Relaxed point defects in Ge2Sn (Imm2)

Each is one defect in a periodic cell, named by the atoms that it adds and removes. Nearby atoms may have rearranged, and its site needn't be the most stable one. Unless it was free, the lattice is the bulk crystal's, which may come from another functional.

Si in place of one Ge atom (Ge31SiSn16), relaxed in r2SCAN:
48
Lattice="8.4487 0 -5.9873 -16.8974 0 0 0 12.6743 0" pbc="T T T"
Si -8.449 0 -5.961
Ge -4.236 0 -5.964
Ge 0 0 -5.966
Ge 4.236 0 -5.964
Sn -8.449 4.236 -5.97
Sn -4.218 4.24 -5.971
Sn 0 4.247 -5.971
Sn 4.218 4.24 -5.971
Sn -8.449 8.438 -5.97
Sn -4.218 8.434 -5.971
Sn 0 8.427 -5.971
Sn 4.218 8.434 -5.971
Ge -8.449 1.975 -4.571
Ge -8.449 10.7 -4.571
Ge -4.219 2.008 -4.538
Ge 0 2.012 -4.545
Ge 4.219 2.008 -4.538
Ge -4.219 10.667 -4.538
Ge 0 10.662 -4.545
Ge 4.219 10.667 -4.538
Ge -8.449 6.337 -4.34
Ge -4.22 6.337 -4.341
Ge 0 6.337 -4.334
Ge 4.22 6.337 -4.341
Sn -10.554 2.085 -2.986
Sn -6.343 2.085 -2.986
Sn -2.105 2.083 -2.967
Sn 2.105 2.083 -2.967
Ge -10.562 6.337 -2.976
Ge -6.336 6.337 -2.976
Ge -2.113 6.337 -2.968
Ge 2.113 6.337 -2.968
Sn -10.554 10.59 -2.986
Sn -6.343 10.59 -2.986
Sn -2.105 10.591 -2.967
Sn 2.105 10.591 -2.967
Ge -10.557 4.322 -1.559
Ge -6.341 4.322 -1.559
Ge -10.557 8.353 -1.559
Ge -6.341 8.353 -1.559
Ge -2.114 4.323 -1.548
Ge 2.114 4.323 -1.548
Ge -2.114 8.352 -1.548
Ge 2.114 8.352 -1.548
Ge -14.827 0 -1.314
Ge -10.567 0 -1.344
Ge -6.33 0 -1.344
Ge -2.071 0 -1.314
